Relaxed structures from a DFT study of SiCl2 adsorbed on Ni/Si-terminated NiSi(111) precovered with 3.5 Cl per nm²

They can include metastable forms and reference structures, such as a clean host or a free molecule. Learned potentials proposed many of the starting structures, and made any amorphous part.

A slab (Cl6Ni42Si49), relaxed in rev-vdW-DF2 with the first 51 atoms held:
97
Lattice="12.2077 0 0 -3.6401 9.4845 0 0 0 25" pbc="T T F"
Si 10.925 0.632 6
Si 5.643 3.794 6
Si 0.36 6.955 6
Ni 10.224 2.833 6.214
Ni 4.942 5.995 6.214
Ni -0.341 9.156 6.214
Si 5.426 0.475 6.349
Si 0.144 3.637 6.349
Si 7.069 6.798 6.349
Si 1.746 1.488 6.425
Si 8.671 4.65 6.425
Si 3.389 7.811 6.425
Ni 3.874 2.291 6.56
Ni -1.409 5.453 6.56
Ni 5.516 8.614 6.56
Si 8.455 1.331 6.774
Si 3.172 4.492 6.774
Si -2.11 7.654 6.774
Ni 6.365 2.25 7.511
Ni 1.083 5.412 7.511
Ni 8.008 8.573 7.511
Ni -0.119 1.743 7.78
Ni 6.806 4.905 7.78
Ni 1.523 8.066 7.78
Si 9.998 2.662 8.517
Si 4.716 5.824 8.517
Si -0.567 8.985 8.517
Ni 2.372 1.702 8.731
Ni 9.297 4.863 8.731
Ni 4.015 8.025 8.731
Si 6.102 0.357 8.942
Si 4.499 2.505 8.866
Si 0.82 3.518 8.942
Si -0.783 5.667 8.866
Si 7.745 6.68 8.942
Si 6.142 8.828 8.866
Ni 8.229 1.16 9.077
Ni 2.947 4.321 9.077
Ni -2.336 7.483 9.077
Si 0.603 0.2 9.291
Si 7.528 3.361 9.291
Si 2.246 6.522 9.291
Ni 10.721 1.119 10.028
Ni 5.438 4.28 10.028
Ni 0.156 7.441 10.028
Ni 4.236 0.612 10.296
Ni -1.046 3.773 10.296
Ni 5.879 6.934 10.296
Si 2.147 1.531 11.033
Si 9.072 4.692 11.033
Si 3.789 7.854 11.033
Ni 6.708 0.566 11.249
Ni 8.366 6.901 11.231
Ni 1.418 3.744 11.268
Si 8.86 1.342 11.43
Si 5.155 2.402 11.433
Si 3.546 4.538 11.404
Si -1.702 7.677 11.413
Si -0.081 5.563 11.47
Si 6.802 8.705 11.48
Ni -3.255 9.478 11.544
Ni 7.314 3.159 11.58
Si 6.674 5.378 11.73
Ni 2.07 6.38 11.686
Si 1.304 8.556 11.74
Si -0.322 2.211 11.765
Ni 9.765 3.139 12.593
Ni 4.57 6.225 12.627
Ni -0.878 9.424 12.71
Ni 3.281 2.619 12.831
Ni -1.959 5.78 12.835
Ni 4.889 8.856 12.932
Si 6.493 0.344 13.601
Si 1.224 3.38 13.62
Si 8.242 6.561 13.617
Ni 5.75 2.489 13.659
Ni 7.405 8.854 13.67
Ni 0.477 5.632 13.774
Si 3.122 7.376 13.85
Si 0.879 0.314 13.857
Ni -0.597 1.944 13.95
Ni 6.494 4.979 13.903
Ni 1.04 8.214 13.883
Si 9.475 1.206 14.018
Si 7.876 3.169 13.971
Si 4.34 4.266 13.971
Si -1.065 7.413 14.143
Si 4.108 0.99 14.281
Si -1.179 4.169 14.291
Si 5.98 7.222 14.315
Si 1.847 6.212 15.384
Cl 3.439 4.556 16.035
Cl -1.798 7.629 16.116
Cl 3.734 1.093 16.326
Cl 10.505 4.088 16.314
Cl 5.538 7.363 16.354
Cl 1.52 6.848 17.319

A slab (Cl6Ni42Si49), relaxed in rev-vdW-DF2 with the first 51 atoms held:
97
Lattice="12.2077 0 0 -3.6401 9.4845 0 0 0 25" pbc="T T F"
Si 10.925 0.632 6
Si 5.643 3.794 6
Si 0.36 6.955 6
Ni 10.224 2.833 6.214
Ni 4.942 5.995 6.214
Ni -0.341 9.156 6.214
Si 5.426 0.475 6.349
Si 0.144 3.637 6.349
Si 7.069 6.798 6.349
Si 1.746 1.488 6.425
Si 8.671 4.65 6.425
Si 3.389 7.811 6.425
Ni 3.874 2.291 6.56
Ni -1.409 5.453 6.56
Ni 5.516 8.614 6.56
Si 8.455 1.331 6.774
Si 3.172 4.492 6.774
Si -2.11 7.654 6.774
Ni 6.365 2.25 7.511
Ni 1.083 5.412 7.511
Ni 8.008 8.573 7.511
Ni -0.119 1.743 7.78
Ni 6.806 4.905 7.78
Ni 1.523 8.066 7.78
Si 9.998 2.662 8.517
Si 4.716 5.824 8.517
Si -0.567 8.985 8.517
Ni 2.372 1.702 8.731
Ni 9.297 4.863 8.731
Ni 4.015 8.025 8.731
Si 6.102 0.357 8.942
Si 4.499 2.505 8.866
Si 0.82 3.518 8.942
Si -0.783 5.667 8.866
Si 7.745 6.68 8.942
Si 6.142 8.828 8.866
Ni 8.229 1.16 9.077
Ni 2.947 4.321 9.077
Ni -2.336 7.483 9.077
Si 0.603 0.2 9.291
Si 7.528 3.361 9.291
Si 2.246 6.522 9.291
Ni 10.721 1.119 10.028
Ni 5.438 4.28 10.028
Ni 0.156 7.441 10.028
Ni 4.236 0.612 10.296
Ni -1.046 3.773 10.296
Ni 5.879 6.934 10.296
Si 2.147 1.531 11.033
Si 9.072 4.692 11.033
Si 3.789 7.854 11.033
Ni 6.703 0.555 11.248
Ni 8.354 6.897 11.246
Ni 1.431 3.733 11.257
Si 8.854 1.351 11.424
Si -1.694 7.666 11.429
Si 6.801 8.713 11.438
Si 5.171 2.388 11.458
Ni 7.32 3.145 11.548
Si 3.595 4.516 11.454
Si -0.094 5.542 11.493
Ni 2.042 6.304 11.55
Ni -3.242 9.483 11.572
Si -0.329 2.205 11.741
Si 6.63 5.37 11.761
Si 1.302 8.533 11.769
Ni 4.498 6.309 12.637
Ni -0.814 9.477 12.618
Ni 9.727 3.091 12.718
Ni 3.291 2.639 12.834
Ni -1.958 5.746 12.853
Ni 4.924 8.962 12.854
Si 6.539 0.324 13.625
Si 1.226 3.284 13.591
Si 8.194 6.563 13.625
Ni 7.411 8.817 13.628
Ni 5.764 2.575 13.683
Si 2.644 6.888 13.72
Ni 0.637 5.599 13.793
Ni -0.517 1.839 13.913
Si 7.832 3.485 13.853
Ni 6.35 5.111 13.947
Si 0.925 0.061 13.964
Si -1.09 7.508 14.002
Ni 1.025 8.317 13.963
Si 9.552 1.089 14.145
Si 4.209 4.369 14.139
Si 4.164 1.065 14.246
Si -1.123 4.133 14.298
Si 5.832 7.339 14.278
Si 2.23 4.96 15.447
Cl 8.885 1.287 16.137
Cl 3.881 0.698 16.287
Cl -1.625 4.336 16.306
Cl 5.515 7.302 16.33
Cl 1.772 3.289 16.646
Cl 2.277 6.423 16.95

A slab (Cl6Ni42Si49), relaxed in rev-vdW-DF2 with the first 51 atoms held:
97
Lattice="12.2077 0 0 -3.6401 9.4845 0 0 0 25" pbc="T T F"
Si 10.925 0.632 6
Si 5.643 3.794 6
Si 0.36 6.955 6
Ni 10.224 2.833 6.214
Ni 4.942 5.995 6.214
Ni -0.341 9.156 6.214
Si 5.426 0.475 6.349
Si 0.144 3.637 6.349
Si 7.069 6.798 6.349
Si 1.746 1.488 6.425
Si 8.671 4.65 6.425
Si 3.389 7.811 6.425
Ni 3.874 2.291 6.56
Ni -1.409 5.453 6.56
Ni 5.516 8.614 6.56
Si 8.455 1.331 6.774
Si 3.172 4.492 6.774
Si -2.11 7.654 6.774
Ni 6.365 2.25 7.511
Ni 1.083 5.412 7.511
Ni 8.008 8.573 7.511
Ni -0.119 1.743 7.78
Ni 6.806 4.905 7.78
Ni 1.523 8.066 7.78
Si 9.998 2.662 8.517
Si 4.716 5.824 8.517
Si -0.567 8.985 8.517
Ni 2.372 1.702 8.731
Ni 9.297 4.863 8.731
Ni 4.015 8.025 8.731
Si 6.102 0.357 8.942
Si 4.499 2.505 8.866
Si 0.82 3.518 8.942
Si -0.783 5.667 8.866
Si 7.745 6.68 8.942
Si 6.142 8.828 8.866
Ni 8.229 1.16 9.077
Ni 2.947 4.321 9.077
Ni -2.336 7.483 9.077
Si 0.603 0.2 9.291
Si 7.528 3.361 9.291
Si 2.246 6.522 9.291
Ni 10.721 1.119 10.028
Ni 5.438 4.28 10.028
Ni 0.156 7.441 10.028
Ni 4.236 0.612 10.296
Ni -1.046 3.773 10.296
Ni 5.879 6.934 10.296
Si 2.147 1.531 11.033
Si 9.072 4.692 11.033
Si 3.789 7.854 11.033
Ni 1.439 3.727 11.239
Ni 8.367 6.899 11.219
Ni 6.696 0.576 11.28
Si 8.847 1.355 11.411
Si 5.17 2.396 11.427
Si 3.582 4.529 11.424
Si -1.694 7.67 11.426
Si -0.113 5.543 11.472
Ni 2.03 6.314 11.54
Si 6.814 8.709 11.46
Ni 7.325 3.202 11.638
Ni -3.245 9.48 11.569
Si -0.303 2.214 11.761
Si 6.619 5.403 11.77
Si 1.313 8.532 11.778
Ni 9.778 3.126 12.605
Ni -0.812 9.473 12.599
Ni 4.426 6.272 12.694
Ni 3.306 2.658 12.833
Ni 4.914 8.908 12.805
Ni -2.017 5.772 12.855
Ni 5.774 2.478 13.62
Si 1.271 3.41 13.625
Si 8.163 6.635 13.602
Si 6.529 0.243 13.661
Ni 0.478 5.705 13.676
Ni 7.358 8.812 13.68
Si 2.534 6.648 13.836
Ni -0.495 1.83 13.92
Si 0.913 0.029 13.957
Si 9.52 1.141 13.969
Ni 6.399 5.063 13.973
Si -1.111 7.533 14.022
Ni 1.037 8.272 13.966
Si 7.934 3.086 14.054
Si -1.062 4.113 14.221
Si 4.303 4.283 14.161
Si 4.128 1.033 14.251
Si 5.762 7.277 14.327
Si 7.313 4.508 15.888
Cl 3.445 4.465 16.086
Cl 3.634 0.944 16.277
Cl -1.268 3.8 16.282
Cl 5.183 7.659 16.298
Cl 8.438 5.938 16.892
Cl 6.568 3.277 17.365

A slab (Cl6Ni42Si49), relaxed in rev-vdW-DF2 with the first 51 atoms held:
97
Lattice="12.2077 0 0 -3.6401 9.4845 0 0 0 25" pbc="T T F"
Si 10.925 0.632 6
Si 5.643 3.794 6
Si 0.36 6.955 6
Ni 10.224 2.833 6.214
Ni 4.942 5.995 6.214
Ni -0.341 9.156 6.214
Si 5.426 0.475 6.349
Si 0.144 3.637 6.349
Si 7.069 6.798 6.349
Si 1.746 1.488 6.425
Si 8.671 4.65 6.425
Si 3.389 7.811 6.425
Ni 3.874 2.291 6.56
Ni -1.409 5.453 6.56
Ni 5.516 8.614 6.56
Si 8.455 1.331 6.774
Si 3.172 4.492 6.774
Si -2.11 7.654 6.774
Ni 6.365 2.25 7.511
Ni 1.083 5.412 7.511
Ni 8.008 8.573 7.511
Ni -0.119 1.743 7.78
Ni 6.806 4.905 7.78
Ni 1.523 8.066 7.78
Si 9.998 2.662 8.517
Si 4.716 5.824 8.517
Si -0.567 8.985 8.517
Ni 2.372 1.702 8.731
Ni 9.297 4.863 8.731
Ni 4.015 8.025 8.731
Si 6.102 0.357 8.942
Si 4.499 2.505 8.866
Si 0.82 3.518 8.942
Si -0.783 5.667 8.866
Si 7.745 6.68 8.942
Si 6.142 8.828 8.866
Ni 8.229 1.16 9.077
Ni 2.947 4.321 9.077
Ni -2.336 7.483 9.077
Si 0.603 0.2 9.291
Si 7.528 3.361 9.291
Si 2.246 6.522 9.291
Ni 10.721 1.119 10.028
Ni 5.438 4.28 10.028
Ni 0.156 7.441 10.028
Ni 4.236 0.612 10.296
Ni -1.046 3.773 10.296
Ni 5.879 6.934 10.296
Si 2.147 1.531 11.033
Si 9.072 4.692 11.033
Si 3.789 7.854 11.033
Ni 8.378 6.908 11.199
Ni 6.712 0.584 11.29
Ni 1.425 3.743 11.265
Si 8.867 1.35 11.449
Si 5.167 2.404 11.379
Si 3.547 4.538 11.403
Si -1.695 7.656 11.419
Si -0.077 5.557 11.472
Si 6.802 8.706 11.46
Ni 0.381 0.005 11.575
Ni 7.326 3.19 11.629
Si 6.683 5.396 11.735
Ni 2.073 6.379 11.674
Si 1.307 8.551 11.741
Si -0.324 2.218 11.76
Ni 4.568 6.212 12.631
Ni -0.823 9.451 12.566
Ni 9.764 3.124 12.654
Ni 3.309 2.592 12.805
Ni -1.96 5.725 12.849
Ni 4.901 8.835 12.91
Si 6.49 0.277 13.627
Ni 5.741 2.399 13.586
Si 1.264 3.337 13.612
Si 8.272 6.631 13.561
Ni 0.495 5.594 13.746
Ni 7.391 8.82 13.666
Si 0.945 0.037 13.948
Ni -0.486 1.82 13.929
Si 4.374 4.228 13.939
Ni 6.539 4.942 13.898
Si 3.121 7.34 13.865
Ni 1.015 8.167 13.885
Si 9.544 1.149 14.043
Si -1.142 7.514 14.014
Si 7.87 2.905 14.086
Si 4.086 0.937 14.243
Si -1.086 4.08 14.291
Si 5.971 7.188 14.299
Si 1.842 6.165 15.373
Cl 7.541 4.101 15.923
Cl 3.542 4.477 16.001
Cl 3.607 0.962 16.277
Cl 5.552 7.351 16.343
Cl -1.353 4.046 16.364
Cl 1.492 6.727 17.327

A slab (Cl6Ni42Si49), relaxed in rev-vdW-DF2 with the first 51 atoms held:
97
Lattice="12.2077 0 0 -3.6401 9.4845 0 0 0 25" pbc="T T F"
Si 10.925 0.632 6
Si 5.643 3.794 6
Si 0.36 6.955 6
Ni 10.224 2.833 6.214
Ni 4.942 5.995 6.214
Ni -0.341 9.156 6.214
Si 5.426 0.475 6.349
Si 0.144 3.637 6.349
Si 7.069 6.798 6.349
Si 1.746 1.488 6.425
Si 8.671 4.65 6.425
Si 3.389 7.811 6.425
Ni 3.874 2.291 6.56
Ni -1.409 5.453 6.56
Ni 5.516 8.614 6.56
Si 8.455 1.331 6.774
Si 3.172 4.492 6.774
Si -2.11 7.654 6.774
Ni 6.365 2.25 7.511
Ni 1.083 5.412 7.511
Ni 8.008 8.573 7.511
Ni -0.119 1.743 7.78
Ni 6.806 4.905 7.78
Ni 1.523 8.066 7.78
Si 9.998 2.662 8.517
Si 4.716 5.824 8.517
Si -0.567 8.985 8.517
Ni 2.372 1.702 8.731
Ni 9.297 4.863 8.731
Ni 4.015 8.025 8.731
Si 6.102 0.357 8.942
Si 4.499 2.505 8.866
Si 0.82 3.518 8.942
Si -0.783 5.667 8.866
Si 7.745 6.68 8.942
Si 6.142 8.828 8.866
Ni 8.229 1.16 9.077
Ni 2.947 4.321 9.077
Ni -2.336 7.483 9.077
Si 0.603 0.2 9.291
Si 7.528 3.361 9.291
Si 2.246 6.522 9.291
Ni 10.721 1.119 10.028
Ni 5.438 4.28 10.028
Ni 0.156 7.441 10.028
Ni 4.236 0.612 10.296
Ni -1.046 3.773 10.296
Ni 5.879 6.934 10.296
Si 2.147 1.531 11.033
Si 9.072 4.692 11.033
Si 3.789 7.854 11.033
Ni 6.707 0.56 11.249
Ni 1.439 3.756 11.205
Ni 8.37 6.917 11.269
Si 8.852 1.347 11.423
Si 5.153 2.396 11.438
Si 3.551 4.537 11.407
Si -1.693 7.694 11.426
Si 6.807 8.715 11.419
Si -0.073 5.56 11.474
Ni 0.387 0.051 11.634
Ni 7.311 3.16 11.572
Si 6.669 5.378 11.736
Ni 2.064 6.38 11.69
Si 1.287 8.555 11.747
Si -0.301 2.246 11.768
Ni 9.777 3.122 12.602
Ni 4.557 6.217 12.63
Ni -0.847 9.482 12.643
Ni -1.957 5.733 12.817
Ni 3.274 2.618 12.852
Ni 4.901 8.838 12.904
Si 1.253 3.497 13.526
Si 6.523 0.334 13.592
Si 8.229 6.484 13.64
Ni 7.375 8.738 13.597
Ni 5.776 2.48 13.651
Ni 0.438 5.666 13.811
Ni -0.485 1.848 13.936
Ni 6.483 4.944 13.908
Si 3.101 7.358 13.854
Ni 1.027 8.223 13.894
Si 9.534 1.157 13.977
Si 7.901 3.159 13.962
Si 4.337 4.246 13.987
Si -1.111 7.485 14.029
Si -2.726 9.273 14.061
Si 4.141 0.987 14.268
Si -1.156 4.104 14.291
Si 5.946 7.173 14.317
Si 1.86 6.175 15.404
Cl 0.678 1.048 15.863
Cl 3.419 4.519 16.065
Cl 10.514 4.135 16.315
Cl 5.487 7.379 16.349
Cl 3.988 0.996 16.353
Cl 1.474 6.822 17.328

A slab (Cl4Ni42Si48), relaxed in rev-vdW-DF2 with the first 51 atoms held:
94
Lattice="12.2077 0 0 -3.6401 9.4845 0 0 0 25" pbc="T T F"
Si 10.925 0.632 6
Si 5.643 3.794 6
Si 0.36 6.955 6
Ni 10.224 2.833 6.214
Ni 4.942 5.995 6.214
Ni -0.341 9.156 6.214
Si 5.426 0.475 6.349
Si 0.144 3.637 6.349
Si 7.069 6.798 6.349
Si 1.746 1.488 6.425
Si 8.671 4.65 6.425
Si 3.389 7.811 6.425
Ni 3.874 2.291 6.56
Ni -1.409 5.453 6.56
Ni 5.516 8.614 6.56
Si 8.455 1.331 6.774
Si 3.172 4.492 6.774
Si -2.11 7.654 6.774
Ni 6.365 2.25 7.511
Ni 1.083 5.412 7.511
Ni 8.008 8.573 7.511
Ni -0.119 1.743 7.78
Ni 6.806 4.905 7.78
Ni 1.523 8.066 7.78
Si 9.998 2.662 8.517
Si 4.716 5.824 8.517
Si -0.567 8.985 8.517
Ni 2.372 1.702 8.731
Ni 9.297 4.863 8.731
Ni 4.015 8.025 8.731
Si 6.102 0.357 8.942
Si 4.499 2.505 8.866
Si 0.82 3.518 8.942
Si -0.783 5.667 8.866
Si 7.745 6.68 8.942
Si 6.142 8.828 8.866
Ni 8.229 1.16 9.077
Ni 2.947 4.321 9.077
Ni -2.336 7.483 9.077
Si 0.603 0.2 9.291
Si 7.528 3.361 9.291
Si 2.246 6.522 9.291
Ni 10.721 1.119 10.028
Ni 5.438 4.28 10.028
Ni 0.156 7.441 10.028
Ni 4.236 0.612 10.296
Ni -1.046 3.773 10.296
Ni 5.879 6.934 10.296
Si 2.147 1.531 11.033
Si 9.072 4.692 11.033
Si 3.789 7.854 11.033
Ni 1.428 3.733 11.248
Ni 6.711 0.57 11.253
Ni 8.338 6.893 11.281
Si 8.861 1.358 11.428
Si 3.582 4.518 11.416
Si -1.708 7.673 11.424
Si 6.799 8.713 11.438
Si 5.176 2.385 11.465
Ni 7.324 3.149 11.544
Si -0.113 5.55 11.461
Ni 0.391 0.005 11.574
Ni 2.033 6.329 11.571
Si -0.307 2.22 11.759
Si 6.594 5.364 11.777
Si 1.334 8.541 11.766
Ni 4.464 6.311 12.609
Ni -0.785 9.463 12.592
Ni 9.736 3.086 12.733
Ni 3.286 2.61 12.824
Ni -2.009 5.765 12.829
Ni 4.93 8.969 12.842
Si 1.268 3.44 13.647
Ni 7.416 8.796 13.632
Si 6.543 0.262 13.655
Ni 5.761 2.529 13.677
Ni 0.458 5.68 13.667
Si 8.163 6.551 13.665
Ni -0.451 1.838 13.923
Si 7.815 3.462 13.852
Si 2.565 6.415 13.944
Ni 1.13 8.191 13.934
Si 0.952 0.022 13.952
Si 4.171 4.36 13.998
Ni 6.321 5.096 13.961
Si -1.062 7.525 13.996
Si 9.593 1.091 14.126
Si 4.181 0.973 14.25
Si -1.095 4.129 14.271
Si 5.778 7.346 14.258
Cl 8.952 1.277 16.128
Cl 3.671 0.994 16.278
Cl -1.487 4.29 16.309
Cl 5.299 7.235 16.288
